Relaxed structures: F-43m GaP(100) on I41/a SrWO4(001)

2 cells of GaP(100) on 1 of SrWO4(001), with [001] along [100]; the film is strained by −0.5% and −0.5% in the plane and +0.5% along its normal. The learned potential PET-MAD placed the film on the substrate, for up to three pairs of terminations. DFT then relaxed up to 6 Å on each side of the interface, with the rest of the substrate held and the rest of the film rigid, and the same atoms of each slab alone.

The interface (14 Ga, 28 O, 14 P, 7 Sr and 7 W atoms), relaxed in r2SCAN+rVV10:
70
Lattice="5.4062 0 0 0 5.4062 0 0 0 51.84" pbc="T T F"
O 4.549 1.18 6.784
O 0.85 4.234 6.782
Sr 2.697 2.704 7.734
W 5.401 0.002 7.783
O 1.288 0.875 8.702
O 4.111 4.533 8.7
O 4.134 1.89 9.689
O 1.267 3.517 9.69
Sr 2.701 0 10.663
W 5.404 2.703 10.651
O 0.777 1.449 11.65
O 4.627 3.958 11.65
O 3.48 1.431 12.65
O 1.926 3.975 12.65
Sr 0 0 13.638
W 2.703 2.703 13.638
O 1.431 1.926 14.627
O 3.975 3.48 14.627
O 3.975 0.777 15.611
O 1.431 4.629 15.611
W 2.703 0 16.599
Sr 0 2.703 16.599
O 1.926 1.272 17.587
O 3.48 4.134 17.587
O 4.629 1.272 18.571
O 0.777 4.134 18.571
W 0 0 19.56
Sr 2.703 2.703 19.56
O 1.272 0.777 20.548
O 4.134 4.629 20.548
O 4.114 1.933 21.535
O 1.293 3.473 21.535
Sr 2.704 0 22.542
W 0.001 2.702 22.501
O 0.738 1.417 23.489
O 4.671 3.988 23.49
O 3.426 1.431 24.578
O 1.985 3.975 24.58
Sr 0.002 5.405 25.524
W 2.706 2.702 25.588
O 1.289 1.912 26.392
O 4.127 3.488 26.392
Ga 0.005 2.7 27.811
P 3.914 1.121 28.347
P 1.504 4.278 28.346
Ga 2.709 2.699 29.717
Ga 0.006 5.403 29.804
P 1.355 1.378 31.134
P 4.064 4.021 31.134
Ga 0.006 2.699 32.513
Ga 2.71 5.402 32.484
P 4.061 1.348 33.864
P 1.358 4.051 33.864
Ga 2.71 2.699 35.229
Ga 0.007 5.402 35.229
P 1.358 1.348 36.595
P 4.061 4.051 36.595
Ga 0.007 2.699 37.96
Ga 2.71 5.402 37.96
P 4.061 1.348 39.326
P 1.358 4.051 39.326
Ga 2.713 2.702 40.685
Ga 0.01 5.404 40.695
P 1.362 1.357 42.047
P 4.058 4.051 42.045
Ga 0.008 2.706 43.437
Ga 2.71 5.405 43.437
P 4.243 1.172 44.887
P 1.172 4.244 44.89
Ga 2.701 2.703 45.024

The strained slab of F-43m GaP(100) alone (14 Ga and 14 P atoms), relaxed in r2SCAN+rVV10:
28
Lattice="5.4062 0 0 0 5.4062 0 0 0 30.24" pbc="T T F"
Ga 0.006 2.693 6.628
P 3.876 1.158 6.824
P 1.541 4.229 6.824
Ga 2.709 2.694 8.281
Ga 0.006 5.397 8.281
P 1.357 1.343 9.664
P 4.062 4.044 9.664
Ga 0.007 2.694 11.029
Ga 2.71 5.397 11.027
P 4.062 1.342 12.392
P 1.359 4.045 12.392
Ga 2.711 2.694 13.758
Ga 0.008 5.397 13.758
P 1.359 1.342 15.123
P 4.062 4.045 15.123
Ga 0.008 2.694 16.488
Ga 2.711 5.397 16.488
P 4.062 1.342 17.854
P 1.359 4.045 17.854
Ga 2.714 2.696 19.214
Ga 0.011 5.398 19.223
P 1.363 1.351 20.575
P 4.059 4.046 20.573
Ga 0.009 2.7 21.966
Ga 2.711 5.4 21.965
P 4.244 1.167 23.415
P 1.173 4.238 23.418
Ga 2.702 2.697 23.552

The interface (14 Ga, 28 O, 14 P, 7 Sr and 7 W atoms), relaxed in r2SCAN+rVV10:
70
Lattice="5.4062 0 0 0 5.4062 0 0 0 53.76" pbc="T T F"
O 4.549 1.18 6.754
O 0.85 4.234 6.752
Sr 2.697 2.704 7.704
W 5.401 0.002 7.753
O 1.288 0.875 8.672
O 4.111 4.533 8.67
O 4.134 1.89 9.659
O 1.267 3.517 9.66
Sr 2.701 0 10.633
W 5.404 2.703 10.621
O 0.777 1.449 11.62
O 4.627 3.958 11.621
O 3.48 1.431 12.62
O 1.926 3.975 12.62
Sr 0 0 13.608
W 2.703 2.703 13.608
O 1.431 1.926 14.597
O 3.975 3.48 14.597
O 3.975 0.777 15.581
O 1.431 4.629 15.581
W 2.703 0 16.569
Sr 0 2.703 16.569
O 1.926 1.272 17.558
O 3.48 4.134 17.558
O 4.629 1.272 18.541
O 0.777 4.134 18.541
W 0 0 19.53
Sr 2.703 2.703 19.53
O 1.272 0.777 20.518
O 4.134 4.629 20.518
O 4.08 1.938 21.5
O 1.375 3.433 21.525
W 0.007 2.701 22.424
Sr 2.671 0.05 22.562
O 4.781 4.059 23.364
O 0.639 1.411 23.471
O 2.611 4.472 24.899
O 3.224 1.774 24.955
Sr 5.014 0.011 25.432
O 0.637 3.017 25.933
W 2.41 3.022 25.935
O 3.392 3.611 27.426
P 1.562 0.825 27.531
Ga 2.666 4.702 28.809
Ga 0.368 1.694 29.175
P 4.123 0.521 30.289
P 1.451 3.359 30.344
Ga 2.813 1.937 31.66
Ga 0.088 4.66 31.726
P 1.456 0.608 33.062
P 4.147 3.283 33.056
Ga 0.097 1.944 34.423
Ga 2.8 4.647 34.423
P 4.152 0.592 35.789
P 1.449 3.295 35.789
Ga 2.8 1.944 37.154
Ga 0.097 4.647 37.154
P 1.449 0.592 38.52
P 4.152 3.295 38.52
Ga 0.097 1.944 39.885
Ga 2.8 4.647 39.885
P 1.449 3.294 41.229
P 4.15 0.595 41.26
Ga 2.781 1.963 42.613
Ga 0.115 4.628 42.602
P 1.443 0.588 43.992
P 4.152 3.302 43.992
Ga 5.181 1.623 45.279
Ga 3.123 4.971 45.288
P 4.117 0.636 46.977

The strained slab of F-43m GaP(100) alone (14 Ga and 14 P atoms), relaxed in r2SCAN+rVV10:
28
Lattice="5.4062 0 0 0 5.4062 0 0 0 33.6" pbc="T T F"
P 1.437 0.575 6.968
Ga 0.428 1.595 8.661
Ga 2.457 4.972 8.66
P 4.144 0.58 9.956
P 1.442 3.283 9.956
Ga 2.804 1.942 11.341
Ga 0.077 4.621 11.34
P 1.44 0.579 12.699
P 4.143 3.282 12.713
Ga 0.087 1.929 14.069
Ga 2.79 4.632 14.069
P 4.142 0.578 15.435
P 1.439 3.281 15.435
Ga 2.79 1.929 16.8
Ga 0.087 4.632 16.8
P 1.439 0.578 18.166
P 4.142 3.281 18.166
Ga 0.087 1.929 19.531
Ga 2.79 4.632 19.531
P 4.14 0.58 20.905
P 1.44 3.279 20.875
Ga 0.105 4.613 22.248
Ga 2.771 1.948 22.259
P 1.433 0.574 23.638
P 4.142 3.287 23.638
Ga 5.171 1.608 24.925
Ga 3.113 4.956 24.934
P 4.107 0.621 26.623
